Relaxed crystal structures

CsVO2 (Pnma), relaxed in r2SCAN+U:
{"group": "Pnma", "cell": {"a": 6.155, "b": 6.158, "c": 8.179}, "sites": [["Cs", "4c", 0.0801, 0.25, 0.3774], ["V", "4c", 0.0461, 0.25, 0.872], ["O", "4a", 0, 0, 0], ["O", "4c", 0.338, 0.25, 0.798]]}

CsGaO2 (Ima2), no spin, relaxed in r2SCAN+U:
{"group": "Ima2", "cell": {"a": 5.904, "b": 8.339, "c": 5.802}, "sites": [["Cs", "4b", 0.25, 0.1276, 0], ["Ga", "4b", 0.25, 0.6263, 0.0024], ["O", "4a", 0, 0, 0.5571], ["O", "4b", 0.25, 0.7017, 0.7033]]}

V3O5 (Cc), relaxed in r2SCAN+U:
{"group": "Cc", "cell": {"a": 14.46, "b": 4.902, "c": 5.385, "beta": 122.9}, "sites": [["V", "4a", 0.004, 0.7672, 0.019], ["V", "4a", 0.1912, 0.7452, 0.9516], ["V", "4a", 0.8232, 0.7433, 0.0726], ["O", "4a", 0.0512, 0.0816, 0.2728], ["O", "4a", 0.9523, 0.5769, 0.2641], ["O", "4a", 0.1611, 0.6073, 0.2537], ["O", "4a", 0.2563, 0.062, 0.2617], ["O", "4a", 0.3476, 0.5852, 0.2757]]}

V3O7 (Cc), relaxed in r2SCAN+U:
{"group": "Cc", "cell": {"a": 12.038, "b": 4.782, "c": 7.024, "beta": 94.23}, "sites": [["V", "4a", 0, 0.985, 0.03], ["V", "4a", 0.3068, 1.0183, 0.4031], ["V", "4a", 0.6937, -0.0163, 0.5993], ["O", "4a", 0.0768, 0.3357, 0.1], ["O", "4a", 0.9238, 0.3382, 0.4038], ["O", "4a", 0.7833, 0.3346, 0.6717], ["O", "4a", 0.6502, 0.3265, 0.9775], ["O", "4a", 0.5004, 0.3786, 0.2507], ["O", "4a", 0.3499, 0.3283, 0.5255], ["O", "4a", 0.2173, 0.3341, 0.8306]]}

VO2 (Pna21), relaxed in r2SCAN+U:
{"group": "Pna2_1", "cell": {"a": 9.567, "b": 4.767, "c": 2.888}, "sites": [["V", "4a", 0.1356, 0.0285, 0.3], ["O", "4a", 0.2239, 0.8225, 0.7312], ["O", "4a", 0.0377, 0.1989, 0.7849]]}
